Relaxed structures from a DFT study of interstitial H near the interface of h-BN on monolayer MoS2

They can include metastable forms and reference structures, such as a clean host or a free molecule. Learned potentials proposed many of the starting structures, and made any amorphous part.

A periodic cell (B126HMo26N126S52, net moment 1 μB), relaxed in r2SCAN+rVV10:
331
Lattice="11.4384 0 0 0 19.8119 0 0 0 16.3476" pbc="T T T"
S 4.977 0.301 1.539
S 1.907 1.06 1.538
S 7.164 2.594 1.538
S 4.094 3.356 1.536
S 1.025 4.129 1.534
S 9.374 4.894 1.534
S 6.297 5.643 1.531
S 3.22 6.408 1.528
S 0.139 7.172 1.53
S 8.496 7.932 1.526
S 5.418 8.689 1.523
S 2.336 9.452 1.523
S 10.696 10.215 1.523
S 7.618 10.975 1.522
S 4.537 11.736 1.522
S 1.455 12.498 1.523
S 9.817 13.259 1.523
S 6.739 14.021 1.525
S 3.658 14.781 1.526
S 0.578 15.539 1.528
S 8.938 16.305 1.532
S 5.856 17.064 1.532
S 2.779 17.824 1.536
S 11.141 18.578 1.536
S 8.048 19.346 1.536
S 10.255 1.829 1.596
Mo 0.181 0.514 3.103
Mo 8.436 1.303 3.104
Mo 5.409 2.088 3.092
Mo 2.337 2.849 3.09
Mo 10.712 3.673 3.101
Mo 7.614 4.377 3.089
Mo 4.539 5.139 3.084
Mo 1.464 5.908 3.087
Mo 9.815 6.672 3.086
Mo 6.735 7.425 3.08
Mo 3.659 8.187 3.079
Mo 0.578 8.95 3.079
Mo 8.937 9.711 3.078
Mo 5.858 10.468 3.077
Mo 2.778 11.229 3.077
Mo 11.136 11.991 3.078
Mo 8.059 12.751 3.078
Mo 4.979 13.51 3.079
Mo 1.899 14.27 3.08
Mo 10.257 15.03 3.082
Mo 7.178 15.792 3.083
Mo 4.097 16.551 3.085
Mo 1.02 17.308 3.089
Mo 9.376 18.078 3.091
Mo 6.294 18.835 3.091
Mo 3.224 19.601 3.093
S 4.977 0.299 4.644
S 1.924 1.063 4.65
S 10.257 1.832 4.562
S 7.15 2.606 4.649
S 4.093 3.364 4.64
S 1.04 4.142 4.648
S 9.365 4.912 4.647
S 6.294 5.651 4.637
S 3.224 6.415 4.637
S 0.14 7.181 4.637
S 8.493 7.94 4.635
S 5.417 8.693 4.634
S 2.337 9.454 4.633
S 10.695 10.217 4.634
S 7.617 10.975 4.633
S 4.537 11.734 4.633
S 1.455 12.494 4.634
S 9.816 13.255 4.635
S 6.739 14.016 4.636
S 3.658 14.774 4.637
S 0.578 15.529 4.639
S 8.937 16.295 4.638
S 5.854 17.055 4.64
S 2.782 17.816 4.642
S 11.141 18.558 4.651
S 8.04 19.328 4.652
H 10.272 1.84 5.957
N 10.303 1.863 7.918
N 4.584 5.165 7.937
N 10.304 15.071 7.934
B 10.577 16.485 7.949
B 2.407 0.446 7.993
N 6.218 0.447 7.979
N 3.766 0.919 7.976
B 11.402 0.912 7.999
N 1.315 1.392 8.016
B 8.93 1.387 7.998
B 6.487 1.861 7.986
B 4.038 2.334 7.97
N 7.852 2.334 8.007
B 1.589 2.808 8.004
N 5.4 2.806 7.964
N 2.948 3.278 7.976
B 10.577 3.29 8.001
N 0.498 3.75 8.014
B 8.123 3.751 7.997
B 5.673 4.222 7.953
N 9.486 4.221 8.011
B 3.222 4.694 7.957
N 7.036 4.692 7.966
B 0.772 5.169 7.989
N 2.132 5.637 7.964
B 9.758 5.641 7.988
B 7.308 6.11 7.961
N 11.12 6.109 7.98
B 4.857 6.582 7.95
N 8.669 6.58 7.969
B 2.406 7.054 7.962
N 6.219 7.053 7.957
N 3.768 7.525 7.967
B 11.394 7.526 7.96
N 1.317 7.996 7.964
B 8.942 7.998 7.961
B 6.491 8.47 7.986
N 10.304 8.468 7.952
B 4.041 8.941 8.006
N 7.852 8.94 7.979
B 1.591 9.412 7.985
N 5.402 9.412 8.025
N 2.952 9.883 8.024
B 10.577 9.884 7.958
N 0.501 10.354 7.974
B 8.124 10.356 7.991
B 5.674 10.827 8.048
N 9.486 10.827 7.967
B 3.224 11.298 8.045
N 7.035 11.299 8.033
B 0.773 11.769 7.984
N 2.135 12.24 8.025
B 9.759 12.241 7.963
B 7.307 12.713 8.016
N 11.121 12.712 7.957
N 8.669 13.185 7.974
B 2.407 13.654 8.012
N 6.218 13.656 8.036
N 3.768 14.126 8.036
B 11.394 14.127 7.951
N 1.318 14.598 7.971
B 8.941 14.599 7.955
B 6.49 15.069 7.996
B 4.04 15.54 7.999
N 7.852 15.543 7.965
B 1.59 16.012 7.965
N 5.401 16.013 7.99
N 2.95 16.485 7.974
N 0.5 16.958 7.958
B 8.124 16.956 7.963
B 5.673 17.427 7.968
N 9.487 17.431 7.963
B 3.223 17.899 7.967
N 7.035 17.901 7.97
B 0.774 18.37 7.983
N 4.584 18.372 7.961
N 2.133 18.845 7.981
B 9.759 18.842 7.992
B 7.305 19.314 7.986
N 11.121 19.317 8.004
B 4.856 19.786 7.967
N 8.67 19.788 8.005
N 4.585 11.769 8.073
B 4.857 13.183 8.053
N 11.393 0.916 11.24
B 1.317 1.388 11.25
N 8.942 1.388 11.239
B 10.304 1.86 11.245
B 7.852 2.332 11.249
N 1.589 2.803 11.249
N 10.576 3.275 11.239
B 0.5 3.747 11.248
N 8.125 3.747 11.248
B 9.486 4.219 11.248
N 9.759 18.841 11.248
B 11.121 19.312 11.249
B 8.669 19.784 11.249
N 2.406 0.445 11.254
B 6.218 0.445 11.257
B 3.768 0.916 11.259
N 6.491 1.86 11.253
N 4.04 2.332 11.258
B 5.401 2.804 11.258
B 2.951 3.275 11.257
N 5.674 4.218 11.257
N 3.223 4.69 11.257
B 7.035 4.691 11.255
N 0.772 5.162 11.251
B 4.584 5.162 11.259
B 2.134 5.634 11.256
N 9.759 5.633 11.25
N 7.308 6.105 11.255
B 11.121 6.106 11.253
N 4.857 6.577 11.258
B 8.669 6.577 11.255
N 2.405 7.049 11.257
B 6.218 7.049 11.258
B 3.767 7.521 11.258
N 11.393 7.52 11.254
B 1.316 7.992 11.256
N 8.942 7.992 11.255
N 6.491 8.463 11.257
B 10.303 8.464 11.256
N 4.039 8.935 11.257
B 7.852 8.936 11.257
N 1.588 9.407 11.256
B 5.401 9.407 11.257
B 2.95 9.879 11.257
N 10.576 9.879 11.256
B 0.499 10.351 11.256
N 8.125 10.35 11.256
N 5.674 10.822 11.257
B 9.486 10.822 11.257
N 3.222 11.294 11.257
B 7.035 11.294 11.257
N 0.771 11.766 11.257
B 4.584 11.766 11.258
B 2.133 12.237 11.258
N 9.759 12.237 11.257
N 7.308 12.709 11.258
B 11.12 12.709 11.258
N 4.857 13.181 11.259
B 8.669 13.18 11.259
N 2.405 13.653 11.259
B 6.218 13.652 11.259
B 3.767 14.124 11.26
N 11.393 14.124 11.259
B 1.316 14.595 11.26
N 8.942 14.596 11.259
N 6.491 15.068 11.26
B 10.303 15.067 11.259
N 4.04 15.54 11.261
B 7.852 15.539 11.26
N 1.588 16.011 11.259
B 5.401 16.011 11.262
B 2.95 16.482 11.261
N 10.576 16.483 11.257
B 0.499 16.954 11.258
N 8.125 16.955 11.258
N 5.674 17.427 11.261
B 9.487 17.425 11.256
N 3.223 17.898 11.26
B 7.035 17.898 11.259
N 0.772 18.37 11.253
B 4.585 18.369 11.261
B 2.134 18.841 11.257
N 7.308 19.313 11.253
N 4.857 19.785 11.259
N 4.583 11.764 14.438
B 2.403 0.444 14.526
N 6.218 0.443 14.542
N 3.765 0.915 14.55
B 11.391 0.915 14.472
N 1.314 1.387 14.485
B 8.941 1.387 14.475
B 6.49 1.858 14.533
N 10.302 1.858 14.45
N 7.852 2.329 14.492
B 1.586 2.802 14.502
N 2.947 3.273 14.543
B 10.574 3.273 14.469
N 0.497 3.745 14.484
B 8.124 3.744 14.507
N 9.485 4.216 14.485
N 7.035 4.688 14.548
B 0.769 5.16 14.523
B 9.757 5.631 14.522
N 11.118 6.103 14.531
N 8.668 6.575 14.545
N 3.766 7.52 14.549
N 1.315 7.991 14.548
B 6.489 8.464 14.527
B 4.039 8.935 14.506
N 7.85 8.935 14.533
B 1.588 9.406 14.526
N 5.4 9.407 14.487
N 2.95 9.878 14.487
N 0.499 10.349 14.536
B 8.122 10.35 14.52
B 5.672 10.822 14.463
N 9.485 10.821 14.544
B 3.222 11.293 14.466
N 7.033 11.293 14.478
B 0.771 11.764 14.528
N 2.133 12.235 14.487
B 9.757 12.236 14.55
B 7.305 12.708 14.497
B 4.855 13.179 14.461
N 8.667 13.179 14.54
B 2.405 13.65 14.504
N 6.216 13.651 14.48
N 3.766 14.122 14.482
N 1.316 14.594 14.548
B 6.488 15.065 14.524
B 4.038 15.536 14.523
N 5.399 16.009 14.534
N 2.949 16.481 14.55
B 0.77 18.369 14.532
N 2.131 18.841 14.539
B 9.758 18.841 14.512
B 7.307 19.312 14.532
N 11.119 19.313 14.493
N 8.669 19.784 14.493
B 4.038 2.33 14.554
N 5.4 2.801 14.559
B 5.673 4.217 14.567
B 3.22 4.689 14.563
N 4.583 5.16 14.583
N 2.131 5.632 14.554
B 7.306 6.104 14.554
B 4.855 6.577 14.567
B 2.404 7.048 14.554
N 6.217 7.048 14.559
B 11.391 7.519 14.552
B 8.94 7.991 14.551
N 10.302 8.462 14.559
B 10.575 9.878 14.552
N 11.12 12.707 14.556
B 11.392 14.122 14.566
B 8.94 14.594 14.563
N 10.302 15.066 14.584
N 7.85 15.538 14.556
B 1.587 16.009 14.556
B 10.575 16.482 14.569
N 0.498 16.954 14.562
B 8.123 16.953 14.557
B 5.672 17.424 14.557
N 9.486 17.426 14.553
B 3.221 17.896 14.557
N 7.034 17.897 14.553
N 4.583 18.368 14.565
B 4.855 19.784 14.558

A periodic cell (B126HMo26N126S52, charge -1), relaxed in r2SCAN+rVV10:
331
Lattice="11.4384 0 0 0 19.8119 0 0 0 16.3476" pbc="T T T"
S 5.02 0.38 1.491
S 1.933 1.147 1.532
S 10.338 1.916 1.53
S 7.196 2.695 1.454
S 4.138 3.439 1.502
S 1.059 4.187 1.539
S 9.443 4.94 1.537
S 6.349 5.719 1.513
S 3.267 6.48 1.515
S 0.184 7.234 1.525
S 8.551 7.988 1.528
S 5.466 8.758 1.52
S 2.38 9.522 1.523
S 10.74 10.281 1.524
S 7.665 11.04 1.522
S 4.581 11.806 1.52
S 1.498 12.573 1.521
S 9.862 13.33 1.52
S 6.784 14.088 1.514
S 3.699 14.855 1.516
S 0.62 15.627 1.522
S 8.987 16.375 1.509
S 5.898 17.13 1.5
S 2.819 17.904 1.512
S 11.189 18.685 1.532
S 8.093 19.391 1.452
Mo 8.512 1.387 2.928
Mo 5.468 2.166 3.04
Mo 6.348 18.917 3.036
Mo 0.191 0.663 3.126
Mo 2.405 2.927 3.079
Mo 10.765 3.659 3.131
Mo 7.661 4.431 3.059
Mo 4.59 5.209 3.067
Mo 1.517 5.976 3.076
Mo 9.871 6.723 3.086
Mo 6.784 7.489 3.076
Mo 3.707 8.254 3.076
Mo 0.623 9.013 3.079
Mo 8.983 9.772 3.079
Mo 5.903 10.536 3.077
Mo 2.821 11.302 3.076
Mo 11.179 12.062 3.077
Mo 8.102 12.822 3.074
Mo 5.022 13.586 3.072
Mo 1.94 14.352 3.074
Mo 10.299 15.109 3.072
Mo 7.224 15.87 3.062
Mo 4.144 16.635 3.065
Mo 1.066 17.404 3.078
Mo 9.411 18.165 3.054
Mo 3.277 19.682 3.058
S 5.046 0.383 4.597
S 1.99 1.142 4.635
S 7.264 2.629 4.58
S 4.174 3.428 4.623
S 1.104 4.205 4.644
S 9.409 4.951 4.64
S 6.351 5.7 4.621
S 3.278 6.476 4.631
S 0.192 7.236 4.638
S 8.544 7.993 4.634
S 5.464 8.757 4.633
S 2.383 9.522 4.631
S 10.741 10.284 4.633
S 7.663 11.044 4.632
S 4.582 11.811 4.63
S 1.5 12.575 4.631
S 9.859 13.335 4.631
S 6.784 14.1 4.624
S 3.705 14.863 4.625
S 0.62 15.623 4.628
S 8.977 16.392 4.616
S 5.912 17.154 4.611
S 2.835 17.911 4.623
S 11.17 18.657 4.633
S 8.116 19.478 4.577
S 10.491 1.955 4.866
H 0.14 2.268 5.708
B 5.665 4.194 7.945
N 4.575 5.138 7.934
B 9.749 12.214 7.949
N 11.111 12.685 7.945
B 11.384 14.101 7.935
B 8.931 14.573 7.935
N 10.294 15.044 7.921
N 7.842 15.516 7.942
B 1.579 15.988 7.949
B 10.566 16.461 7.944
B 8.116 16.932 7.949
B 5.665 17.403 7.94
B 3.213 17.875 7.95
N 4.575 18.346 7.939
B 4.848 19.762 7.949
B 2.396 0.422 8.007
N 6.21 0.421 7.97
N 3.757 0.893 7.97
B 6.483 1.836 7.98
B 4.03 2.308 7.963
N 7.844 2.307 8.034
B 1.579 2.78 8.047
N 5.392 2.779 7.954
N 2.939 3.251 7.985
B 8.115 3.721 8.015
N 9.477 4.194 8.05
B 3.213 4.666 7.958
N 7.027 4.665 7.966
B 0.762 5.137 8.007
N 2.123 5.609 7.97
B 9.749 5.608 7.997
B 7.298 6.08 7.958
N 11.111 6.08 7.989
B 4.847 6.553 7.951
N 8.66 6.552 7.967
B 2.396 7.025 7.967
N 6.209 7.026 7.958
N 3.758 7.498 7.975
B 11.384 7.496 7.962
N 1.307 7.968 7.971
B 8.932 7.968 7.958
B 6.481 8.441 7.987
N 10.294 8.44 7.951
B 4.031 8.912 8.013
N 7.842 8.912 7.979
B 1.58 9.383 7.989
N 5.392 9.384 8.031
N 2.942 9.855 8.031
B 10.566 9.855 7.955
N 0.491 10.327 7.975
B 8.114 10.328 7.985
B 5.664 10.799 8.044
N 9.476 10.799 7.96
B 3.214 11.27 8.041
N 7.025 11.271 8.024
B 0.763 11.742 7.976
N 2.124 12.213 8.017
B 7.297 12.685 7.997
B 4.846 13.157 8.032
N 8.658 13.157 7.955
B 2.396 13.628 7.994
N 6.208 13.629 8.011
N 3.757 14.1 8.011
N 1.307 14.572 7.954
B 6.48 15.043 7.966
B 4.03 15.515 7.968
N 5.391 15.987 7.957
N 2.941 16.459 7.952
N 0.49 16.932 7.957
N 9.478 17.404 7.969
N 7.027 17.875 7.953
B 0.762 18.348 7.997
N 2.123 18.819 7.987
B 9.749 18.819 8.02
B 7.3 19.29 7.98
N 8.661 19.762 8.038
B 11.383 0.892 8.096
N 1.307 1.365 8.074
B 8.932 1.364 8.067
N 10.294 1.836 8.123
B 10.565 3.251 8.092
N 0.489 3.723 8.071
N 4.574 11.742 8.065
N 11.111 19.29 8.055
B 6.202 0.42 11.249
N 5.658 10.797 11.248
N 3.206 11.269 11.248
B 7.019 11.269 11.248
N 0.755 11.741 11.248
B 4.568 11.741 11.247
B 2.117 12.213 11.247
N 9.743 12.213 11.248
N 7.292 12.684 11.246
B 11.104 12.684 11.247
N 4.841 13.156 11.245
B 8.653 13.156 11.246
N 2.389 13.628 11.245
B 6.202 13.628 11.244
B 3.751 14.1 11.244
N 11.377 14.099 11.246
B 1.3 14.571 11.246
N 8.926 14.571 11.245
N 6.475 15.043 11.242
B 10.287 15.043 11.246
N 4.024 15.515 11.243
B 7.836 15.515 11.243
N 1.572 15.986 11.247
B 5.385 15.986 11.243
B 2.934 16.458 11.246
N 10.56 16.458 11.247
B 0.483 16.93 11.25
N 8.109 16.93 11.244
N 5.657 17.401 11.243
B 9.47 17.401 11.248
N 3.207 17.873 11.249
B 7.019 17.873 11.244
B 4.568 18.345 11.247
N 7.291 19.288 11.247
N 4.84 19.76 11.249
N 2.389 0.419 11.26
B 3.751 0.891 11.256
N 11.377 0.891 11.265
B 1.3 1.363 11.266
N 8.925 1.363 11.259
N 6.474 1.835 11.252
B 10.287 1.835 11.265
N 4.023 2.306 11.257
B 7.836 2.306 11.257
N 1.573 2.778 11.268
B 5.385 2.778 11.255
B 2.934 3.25 11.263
N 10.56 3.25 11.268
B 0.483 3.722 11.269
N 8.108 3.722 11.259
N 5.657 4.193 11.255
B 9.47 4.193 11.264
N 3.206 4.665 11.261
B 7.019 4.665 11.257
N 0.755 5.137 11.267
B 4.568 5.137 11.257
B 2.117 5.609 11.263
N 9.743 5.609 11.263
N 7.292 6.08 11.256
B 11.104 6.08 11.264
N 4.84 6.552 11.255
B 8.653 6.552 11.259
N 2.389 7.024 11.259
B 6.202 7.023 11.254
B 3.751 7.495 11.255
N 11.377 7.495 11.26
B 1.3 7.967 11.258
N 8.926 7.967 11.256
N 6.475 8.438 11.252
B 10.287 8.439 11.256
N 4.023 8.91 11.252
B 7.836 8.91 11.253
N 1.572 9.382 11.253
B 5.385 9.382 11.251
B 2.934 9.854 11.251
N 10.56 9.854 11.252
B 0.483 10.326 11.251
N 8.109 10.325 11.25
B 9.47 10.797 11.25
N 0.756 18.344 11.255
B 2.117 18.816 11.255
N 9.743 18.816 11.253
B 11.104 19.288 11.259
B 8.653 19.76 11.253
B 8.92 1.362 14.449
N 10.281 1.834 14.432
N 4.562 11.74 14.429
B 2.382 0.42 14.515
N 6.197 0.419 14.513
N 3.744 0.891 14.534
B 11.37 0.892 14.457
N 1.293 1.363 14.477
B 6.47 1.834 14.511
B 4.017 2.306 14.545
N 7.831 2.305 14.468
B 1.565 2.777 14.505
N 5.379 2.777 14.542
N 2.926 3.249 14.541
B 10.553 3.248 14.47
N 0.475 3.721 14.491
B 8.103 3.72 14.499
N 9.464 4.192 14.488
N 7.013 4.663 14.537
B 0.748 5.135 14.535
B 9.736 5.606 14.532
B 7.285 6.079 14.549
N 11.097 6.079 14.543
N 8.647 6.551 14.548
B 2.383 7.023 14.549
N 6.196 7.024 14.544
N 3.745 7.496 14.532
N 1.294 7.967 14.543
B 6.468 8.439 14.515
B 4.018 8.91 14.49
N 7.829 8.911 14.527
B 1.567 9.382 14.517
N 5.379 9.383 14.47
N 2.929 9.853 14.47
N 0.478 10.325 14.528
B 8.101 10.326 14.517
B 5.651 10.797 14.454
N 9.463 10.797 14.541
B 3.201 11.268 14.455
N 7.012 11.269 14.474
B 0.75 11.74 14.521
N 2.111 12.211 14.478
B 9.736 12.212 14.548
B 7.284 12.684 14.496
B 4.833 13.155 14.457
N 8.646 13.155 14.538
B 2.383 13.626 14.498
N 6.195 13.627 14.476
N 3.744 14.098 14.476
N 1.294 14.569 14.538
B 6.467 15.042 14.515
B 4.017 15.513 14.515
N 7.829 15.514 14.541
B 1.566 15.986 14.544
N 5.378 15.985 14.52
N 2.928 16.457 14.537
B 10.553 16.459 14.55
N 0.477 16.93 14.541
B 8.103 16.93 14.533
B 5.652 17.401 14.537
N 9.464 17.402 14.522
B 3.2 17.873 14.543
N 7.013 17.873 14.522
B 0.748 18.346 14.514
N 4.562 18.344 14.545
N 2.11 18.817 14.522
B 9.737 18.817 14.482
B 7.287 19.288 14.5
N 11.098 19.289 14.468
B 4.835 19.76 14.539
N 8.648 19.76 14.455
B 5.652 4.192 14.556
B 3.199 4.664 14.563
N 4.562 5.136 14.573
N 2.11 5.608 14.557
B 4.834 6.552 14.554
B 11.37 7.494 14.557
B 8.919 7.966 14.553
N 10.281 8.438 14.56
B 10.554 9.853 14.55
N 11.098 12.683 14.55
B 11.371 14.099 14.558
B 8.918 14.571 14.554
N 10.281 15.042 14.57

A periodic cell (B126HMo26N126S52, charge -1), relaxed in r2SCAN+rVV10:
331
Lattice="11.4384 0 0 0 19.8119 0 0 0 16.3476" pbc="T T T"
S 5.03 0.28 1.539
S 1.942 1.032 1.546
S 10.31 1.768 1.541
S 7.252 2.548 1.541
S 4.173 3.317 1.52
S 1.125 4.099 1.457
S 9.415 4.878 1.454
S 6.359 5.608 1.502
S 3.293 6.376 1.494
S 0.203 7.142 1.487
S 8.55 7.906 1.491
S 5.475 8.659 1.501
S 2.397 9.422 1.5
S 10.749 10.186 1.501
S 7.672 10.947 1.507
S 4.592 11.709 1.509
S 1.508 12.471 1.511
S 9.868 13.233 1.515
S 6.792 13.996 1.519
S 3.709 14.76 1.521
S 0.628 15.517 1.522
S 8.99 16.28 1.528
S 5.91 17.043 1.528
S 2.83 17.809 1.534
S 11.189 18.576 1.552
S 8.118 19.336 1.553
Mo 10.772 3.617 2.933
Mo 1.528 5.868 3.036
Mo 9.874 6.632 3.033
Mo 0.636 8.913 3.049
Mo 0.169 0.529 3.141
Mo 8.58 1.28 3.14
Mo 5.484 2.057 3.089
Mo 2.397 2.834 3.064
Mo 7.693 4.353 3.057
Mo 4.603 5.109 3.061
Mo 6.797 7.39 3.053
Mo 3.717 8.15 3.056
Mo 8.992 9.673 3.056
Mo 5.912 10.434 3.062
Mo 2.831 11.196 3.062
Mo 11.188 11.958 3.064
Mo 8.11 12.719 3.069
Mo 5.03 13.482 3.071
Mo 1.948 14.242 3.073
Mo 10.308 15.002 3.079
Mo 7.23 15.766 3.082
Mo 4.15 16.53 3.083
Mo 1.073 17.281 3.084
Mo 9.428 18.041 3.097
Mo 6.345 18.811 3.088
Mo 3.27 19.581 3.095
S 5.034 0.28 4.645
S 1.969 1.061 4.647
S 7.237 2.592 4.645
S 4.153 3.341 4.624
S 1.036 4.084 4.583
S 9.479 4.824 4.578
S 6.368 5.616 4.611
S 3.273 6.371 4.611
S 0.197 7.128 4.59
S 8.561 7.886 4.606
S 5.476 8.651 4.612
S 2.39 9.412 4.611
S 10.752 10.172 4.612
S 7.673 10.934 4.618
S 4.59 11.698 4.62
S 1.508 12.459 4.622
S 9.869 13.219 4.626
S 6.79 13.983 4.629
S 3.708 14.748 4.63
S 0.629 15.501 4.637
S 8.988 16.259 4.643
S 5.907 17.031 4.641
S 2.831 17.797 4.643
S 11.192 18.53 4.656
S 8.098 19.299 4.657
S 10.273 1.623 4.874
H 9.999 0.525 5.719
B 5.656 4.221 7.943
B 3.204 4.693 7.932
N 4.566 5.165 7.915
N 2.114 5.637 7.935
B 7.29 6.108 7.941
B 4.839 6.581 7.921
N 8.651 6.58 7.945
B 2.388 7.052 7.929
N 6.201 7.053 7.93
N 3.75 7.525 7.936
B 11.375 7.523 7.929
N 1.299 7.996 7.935
B 8.923 7.995 7.928
N 10.286 8.468 7.922
N 7.834 8.94 7.946
B 10.558 9.883 7.931
N 9.468 10.827 7.941
B 9.74 12.242 7.945
N 10.285 15.072 7.94
B 2.386 0.45 8.006
N 6.201 0.449 8.006
N 3.748 0.921 7.978
B 6.474 1.864 8.008
B 4.021 2.336 7.963
B 1.569 2.808 8.018
N 5.384 2.806 7.965
N 2.931 3.278 7.966
N 0.48 3.751 8.034
B 8.107 3.75 8.022
N 9.468 4.222 8.038
N 7.018 4.692 7.965
B 0.752 5.164 7.97
B 9.741 5.636 7.973
N 11.102 6.108 7.957
B 6.472 8.468 7.953
B 4.022 8.94 7.977
B 1.572 9.411 7.96
N 5.384 9.412 7.995
N 2.933 9.883 8.002
N 0.482 10.355 7.955
B 8.106 10.355 7.96
B 5.655 10.827 8.022
B 3.205 11.298 8.03
N 7.016 11.299 8.005
B 0.755 11.769 7.973
N 2.116 12.241 8.02
B 7.288 12.713 7.996
N 11.103 12.713 7.95
B 4.838 13.184 8.042
N 8.65 13.185 7.959
B 2.388 13.656 8.011
N 6.199 13.656 8.024
N 3.749 14.127 8.034
B 11.375 14.128 7.952
N 1.299 14.599 7.978
B 8.923 14.6 7.951
B 6.471 15.071 7.992
B 4.021 15.542 8
N 7.833 15.544 7.967
B 1.57 16.015 7.975
N 5.382 16.014 7.992
N 2.932 16.486 7.982
B 10.558 16.488 7.968
N 0.481 16.959 7.98
B 8.106 16.959 7.982
B 5.655 17.43 7.976
N 9.469 17.432 7.999
B 3.204 17.902 7.974
N 7.017 17.902 7.993
B 0.753 18.375 8.017
N 4.566 18.374 7.969
N 2.114 18.846 7.999
B 7.29 19.318 8.027
B 4.839 19.79 7.975
B 11.376 0.922 8.101
N 1.297 1.393 8.058
B 8.923 1.393 8.107
N 10.285 1.864 8.131
N 7.835 2.335 8.063
B 10.557 3.28 8.069
N 4.566 11.77 8.057
B 9.741 18.846 8.061
N 11.103 19.318 8.082
N 8.651 19.789 8.091
N 5.658 4.229 11.247
N 3.207 4.701 11.243
B 7.02 4.701 11.246
N 0.756 5.173 11.242
B 4.569 5.172 11.24
B 2.118 5.644 11.238
N 9.744 5.644 11.239
N 7.293 6.116 11.236
B 11.105 6.116 11.236
N 4.842 6.588 11.233
B 8.654 6.587 11.234
N 2.39 7.059 11.231
B 6.203 7.059 11.232
B 3.752 7.531 11.231
N 11.378 7.531 11.23
B 1.301 8.003 11.23
N 8.927 8.003 11.229
N 6.476 8.474 11.23
B 10.288 8.474 11.229
N 4.024 8.946 11.23
B 7.837 8.946 11.23
N 1.573 9.418 11.23
B 5.386 9.418 11.231
B 2.935 9.89 11.232
N 10.561 9.89 11.231
B 0.484 10.361 11.233
N 8.11 10.361 11.233
N 5.659 10.833 11.235
B 9.471 10.833 11.235
N 3.207 11.305 11.237
B 7.02 11.305 11.237
N 0.756 11.777 11.239
B 4.569 11.776 11.239
B 2.118 12.248 11.242
N 9.744 12.248 11.242
N 7.293 12.72 11.244
B 11.105 12.72 11.245
N 4.842 13.192 11.246
B 8.654 13.192 11.248
N 2.39 13.664 11.25
B 6.203 13.664 11.25
N 2.39 0.455 11.274
B 6.203 0.456 11.274
B 3.752 0.927 11.27
N 11.378 0.927 11.278
B 1.301 1.399 11.272
N 8.926 1.399 11.277
N 6.475 1.871 11.268
B 10.288 1.871 11.273
N 4.024 2.342 11.261
B 7.837 2.342 11.267
N 1.573 2.814 11.26
B 5.386 2.814 11.259
B 2.935 3.286 11.255
N 10.561 3.286 11.261
B 0.484 3.757 11.254
N 8.109 3.757 11.255
B 9.471 4.229 11.252
B 3.752 14.135 11.252
N 11.378 14.135 11.255
B 1.301 14.607 11.257
N 8.927 14.607 11.258
N 6.476 15.079 11.259
B 10.289 15.079 11.262
N 4.025 15.55 11.261
B 7.837 15.55 11.264
N 1.573 16.022 11.267
B 5.386 16.022 11.264
B 2.935 16.494 11.267
N 10.561 16.494 11.273
B 0.484 16.965 11.274
N 8.11 16.965 11.274
N 5.659 17.437 11.272
B 9.471 17.437 11.278
N 3.208 17.909 11.273
B 7.02 17.909 11.276
N 0.757 18.38 11.28
B 4.569 18.381 11.273
B 2.118 18.852 11.277
N 9.744 18.852 11.284
N 7.292 19.324 11.28
B 11.106 19.324 11.283
N 4.841 19.796 11.273
B 8.654 19.796 11.282
N 10.291 1.876 14.442
B 10.563 3.291 14.45
B 5.66 10.839 14.447
B 3.21 11.31 14.443
N 4.571 11.782 14.42
B 2.392 0.463 14.542
N 6.207 0.461 14.545
B 11.38 0.934 14.481
N 1.303 1.405 14.495
B 8.93 1.405 14.472
B 6.48 1.876 14.528
N 7.841 2.347 14.478
B 1.575 2.82 14.5
N 5.39 2.819 14.546
N 2.937 3.292 14.535
N 0.486 3.763 14.465
B 8.113 3.762 14.483
B 5.662 4.234 14.547
N 9.474 4.234 14.452
B 3.209 4.706 14.547
N 7.024 4.705 14.518
B 0.758 5.177 14.501
N 2.12 5.65 14.529
B 9.745 5.648 14.492
B 7.295 6.121 14.525
N 11.107 6.121 14.501
B 4.844 6.594 14.542
N 8.656 6.593 14.512
B 2.393 7.065 14.527
N 6.206 7.066 14.53
N 3.755 7.538 14.521
B 11.38 7.535 14.524
N 1.304 8.009 14.517
B 8.928 8.008 14.525
B 6.477 8.481 14.504
N 10.291 8.48 14.53
B 4.027 8.953 14.481
N 7.839 8.953 14.509
B 1.577 9.423 14.497
N 5.389 9.425 14.464
N 2.938 9.896 14.458
B 10.563 9.895 14.529
N 0.487 10.367 14.508
B 8.111 10.367 14.504
N 9.473 10.839 14.526
N 7.022 11.311 14.466
B 0.76 11.781 14.505
N 2.121 12.253 14.463
B 9.746 12.254 14.538
B 7.293 12.726 14.492
N 11.108 12.725 14.539
B 4.843 13.197 14.45
N 8.655 13.197 14.535
B 2.393 13.668 14.489
N 6.204 13.669 14.475
N 3.754 14.14 14.47
N 1.304 14.611 14.536
B 6.477 15.083 14.525
B 4.026 15.555 14.521
N 5.388 16.026 14.534
B 0.758 18.388 14.549
B 9.747 18.86 14.525
B 7.297 19.331 14.541
N 11.108 19.331 14.507
N 8.658 19.802 14.499
N 3.754 0.933 14.558
B 4.027 2.349 14.553
N 4.572 5.178 14.56
B 11.381 14.14 14.557
B 8.928 14.612 14.564
N 10.291 15.084 14.583
N 7.839 15.555 14.56
B 1.576 16.027 14.557
N 2.937 16.498 14.55
B 10.563 16.5 14.578
N 0.487 16.971 14.57
B 8.112 16.972 14.567
B 5.661 17.442 14.565
N 9.474 17.444 14.564
B 3.209 17.915 14.568
N 7.023 17.915 14.562
N 4.572 18.386 14.574
N 2.12 18.859 14.554
B 4.844 19.802 14.569
